Relaxed structures: NiAl(110) on YF3(001) (β-YF3 structure)

The metal film is strained to fit the substrate, and the learned potential PET-MAD placed it. DFT then relaxed the substrate's upper half and the film's two nearest planes, with the rest of the film rigid.

The substrate's slab alone (72 F and 24 Y atoms), relaxed in r2SCAN+rVV10:
96
Lattice="0 6.8384 0 -19.0931 0 0 0 0 27.6624" pbc="T T F"
F -16.571 0.232 5.5
F -10.207 0.232 5.5
F -3.843 0.232 5.5
F -16.572 3.185 5.501
F -10.208 3.185 5.501
F -3.843 3.185 5.501
F -18.822 5.128 6.167
F -12.457 5.128 6.167
F -6.093 5.128 6.167
Y -15.112 1.709 6.3
Y -8.748 1.709 6.3
Y -2.383 1.709 6.3
Y -16.717 5.128 6.665
Y -10.352 5.128 6.665
Y -3.988 5.128 6.665
F -13.012 1.709 6.825
F -6.647 1.709 6.825
F -0.283 1.709 6.825
F -14.755 3.858 6.897
F -8.39 3.858 6.897
F -2.026 3.858 6.897
F -14.755 6.398 6.897
F -8.39 6.398 6.897
F -2.026 6.398 6.897
F -17.937 3.779 8.04
F -11.573 3.779 8.04
F -5.208 3.779 8.04
F -17.937 6.478 8.039
F -11.573 6.478 8.039
F -5.208 6.478 8.039
F -16.075 1.71 8.199
F -9.711 1.71 8.199
F -3.347 1.71 8.199
Y -13.466 5.129 8.245
Y -7.102 5.129 8.245
Y -0.738 5.129 8.245
Y -18.261 1.71 8.853
Y -11.897 1.71 8.853
Y -5.533 1.71 8.853
F -15.772 5.129 8.955
F -9.408 5.129 8.955
F -3.043 5.129 8.955
F -13.785 0.432 9.094
F -7.421 0.432 9.094
F -1.056 0.432 9.094
F -13.785 2.987 9.094
F -7.421 2.987 9.094
F -1.056 2.987 9.094
F -16.944 0.428 10.247
F -10.582 2.991 10.25
F -10.582 0.429 10.251
F -4.217 0.428 10.251
F -16.944 2.989 10.252
F -4.22 2.992 10.252
F -18.859 5.123 10.375
F -12.494 5.131 10.385
F -6.129 5.13 10.38
Y -15.105 1.707 10.515
Y -8.739 1.711 10.509
Y -2.377 1.712 10.507
F -12.886 1.707 11.139
F -6.527 1.709 11.14
Y -16.633 5.127 11.099
Y -10.265 5.13 11.096
Y -3.9 5.13 11.104
F -0.167 1.705 11.151
F -14.725 3.78 11.316
F -8.366 3.788 11.3
F -2 3.788 11.298
F -14.725 6.47 11.297
F -8.367 6.472 11.306
F -1.997 6.477 11.307
F -17.932 6.404 12.436
F -16.193 1.704 12.531
F -9.824 1.713 12.527
F -3.458 1.708 12.526
F -17.926 3.854 12.459
F -11.549 3.86 12.458
F -5.192 3.856 12.461
F -11.549 6.402 12.465
F -5.19 6.399 12.461
Y -13.511 5.133 12.681
Y -7.151 5.128 12.687
Y -0.784 5.128 12.684
Y -18.302 1.705 13.049
Y -11.929 1.715 13.041
Y -5.564 1.708 13.044
F -15.624 5.133 13.176
F -9.239 5.123 13.201
F -2.887 5.124 13.183
F -13.388 0.238 13.838
F -7.029 0.236 13.842
F -13.39 3.197 13.845
F -7.022 3.177 13.842
F -0.66 3.167 13.846
F -0.64 0.211 13.889

The substrate's slab alone (72 F and 24 Y atoms), relaxed in r2SCAN+rVV10:
96
Lattice="0 6.8384 0 -19.0931 0 0 0 0 27.6624" pbc="T T F"
F -16.571 0.232 5.5
F -10.207 0.232 5.5
F -3.843 0.232 5.5
F -16.572 3.185 5.501
F -10.208 3.185 5.501
F -3.843 3.185 5.501
F -18.822 5.128 6.167
F -12.457 5.128 6.167
F -6.093 5.128 6.167
Y -15.112 1.709 6.3
Y -8.748 1.709 6.3
Y -2.383 1.709 6.3
Y -16.717 5.128 6.665
Y -10.352 5.128 6.665
Y -3.988 5.128 6.665
F -13.012 1.709 6.825
F -6.647 1.709 6.825
F -0.283 1.709 6.825
F -14.755 3.858 6.897
F -8.39 3.858 6.897
F -2.026 3.858 6.897
F -14.755 6.398 6.897
F -8.39 6.398 6.897
F -2.026 6.398 6.897
F -17.937 3.779 8.04
F -11.573 3.779 8.04
F -5.208 3.779 8.04
F -17.937 6.478 8.039
F -11.573 6.478 8.039
F -5.208 6.478 8.039
F -16.075 1.71 8.199
F -9.711 1.71 8.199
F -3.347 1.71 8.199
Y -13.466 5.129 8.245
Y -7.102 5.129 8.245
Y -0.738 5.129 8.245
Y -18.261 1.71 8.853
Y -11.897 1.71 8.853
Y -5.533 1.71 8.853
F -15.772 5.129 8.955
F -9.408 5.129 8.955
F -3.043 5.129 8.955
F -13.785 0.432 9.094
F -7.421 0.432 9.094
F -1.056 0.432 9.094
F -13.785 2.987 9.094
F -7.421 2.987 9.094
F -1.056 2.987 9.094
F -16.947 0.429 10.251
F -10.583 0.429 10.251
F -4.219 0.429 10.251
F -16.947 2.99 10.251
F -10.583 2.99 10.251
F -4.219 2.99 10.251
F -18.855 5.129 10.382
F -12.491 5.129 10.382
F -6.126 5.129 10.382
Y -15.105 1.71 10.508
Y -8.741 1.71 10.508
Y -2.376 1.71 10.508
F -12.892 1.709 11.141
F -6.528 1.709 11.141
F -0.164 1.709 11.141
Y -16.629 5.129 11.101
Y -10.264 5.129 11.101
Y -3.9 5.129 11.101
F -14.727 3.786 11.297
F -8.363 3.786 11.297
F -1.998 3.786 11.297
F -14.727 6.471 11.297
F -8.363 6.471 11.297
F -1.998 6.471 11.297
F -16.189 1.709 12.525
F -9.824 1.709 12.525
F -3.46 1.709 12.525
F -17.915 3.856 12.462
F -11.551 3.856 12.462
F -5.187 3.856 12.462
F -17.915 6.401 12.461
F -11.551 6.401 12.461
F -5.187 6.401 12.461
Y -13.512 5.128 12.679
Y -7.147 5.128 12.679
Y -0.783 5.128 12.679
Y -18.296 1.709 13.042
Y -11.932 1.709 13.042
Y -5.567 1.709 13.042
F -15.615 5.129 13.181
F -9.25 5.129 13.181
F -2.886 5.129 13.181
F -13.385 0.233 13.842
F -7.021 0.233 13.842
F -0.657 0.233 13.842
F -13.386 3.185 13.842
F -7.021 3.185 13.842
F -0.657 3.185 13.842

The strained film alone (48 Al and 48 Ni atoms), relaxed in r2SCAN+rVV10:
96
Lattice="0 6.8384 0 -19.0931 0 0 0 0 27.6624" pbc="T T F"
Al -18.222 1.003 15.941
Al -13.449 1.003 15.941
Al -8.675 1.003 15.941
Al -3.902 1.003 15.941
Al -16.631 3.282 15.941
Al -11.858 3.282 15.941
Al -7.084 3.282 15.941
Al -2.311 3.282 15.941
Al -15.04 5.562 15.941
Al -10.266 5.562 15.941
Al -5.493 5.562 15.941
Al -0.72 5.562 15.941
Ni -15.835 1.003 16.18
Ni -11.062 1.003 16.18
Ni -6.289 1.003 16.18
Ni -1.516 1.003 16.18
Ni -19.017 3.282 16.18
Ni -14.244 3.282 16.18
Ni -9.471 3.282 16.18
Ni -4.698 3.282 16.18
Ni -17.426 5.561 16.18
Ni -12.653 5.561 16.18
Ni -7.88 5.561 16.18
Ni -3.107 5.561 16.18
Ni -17.427 2.142 18.136
Al -15.04 2.142 18.115
Ni -12.654 2.142 18.136
Al -10.267 2.142 18.115
Ni -7.88 2.142 18.136
Al -5.494 2.142 18.115
Ni -3.107 2.142 18.136
Al -0.72 2.142 18.115
Al -18.222 4.422 18.115
Ni -15.836 4.422 18.136
Al -13.449 4.422 18.115
Ni -11.063 4.422 18.136
Al -8.676 4.422 18.115
Ni -6.289 4.422 18.136
Al -3.903 4.422 18.115
Ni -1.516 4.422 18.136
Ni -19.018 6.701 18.136
Al -16.631 6.701 18.115
Ni -14.245 6.701 18.136
Al -11.858 6.701 18.115
Ni -9.472 6.701 18.136
Al -7.085 6.701 18.115
Ni -4.698 6.701 18.136
Al -2.312 6.701 18.115
Al -18.223 1.003 20.169
Ni -15.836 1.003 20.169
Al -13.45 1.003 20.169
Ni -11.063 1.003 20.169
Al -8.676 1.003 20.169
Ni -6.29 1.003 20.169
Al -3.903 1.003 20.169
Ni -1.516 1.003 20.169
Ni -19.018 3.282 20.169
Al -16.632 3.282 20.169
Ni -14.245 3.282 20.169
Al -11.858 3.282 20.169
Ni -9.472 3.282 20.169
Al -7.085 3.282 20.169
Ni -4.699 3.282 20.169
Al -2.312 3.282 20.169
Ni -17.427 5.562 20.169
Al -15.041 5.561 20.169
Ni -12.654 5.562 20.169
Al -10.267 5.561 20.169
Ni -7.881 5.562 20.169
Al -5.494 5.561 20.169
Ni -3.108 5.562 20.169
Al -0.721 5.561 20.169
Ni -17.427 2.142 22.19
Al -15.041 2.142 22.19
Ni -12.654 2.142 22.19
Al -10.267 2.142 22.19
Ni -7.881 2.142 22.19
Al -5.494 2.142 22.19
Ni -3.107 2.142 22.19
Al -0.721 2.142 22.19
Al -18.223 4.422 22.19
Ni -15.836 4.422 22.19
Al -13.45 4.422 22.19
Ni -11.063 4.422 22.19
Al -8.676 4.422 22.19
Ni -6.29 4.422 22.19
Al -3.903 4.422 22.19
Ni -1.516 4.422 22.19
Ni -19.018 6.701 22.19
Al -16.632 6.701 22.19
Ni -14.245 6.701 22.19
Al -11.859 6.701 22.19
Ni -9.472 6.701 22.19
Al -7.085 6.701 22.19
Ni -4.699 6.701 22.19
Al -2.312 6.701 22.19
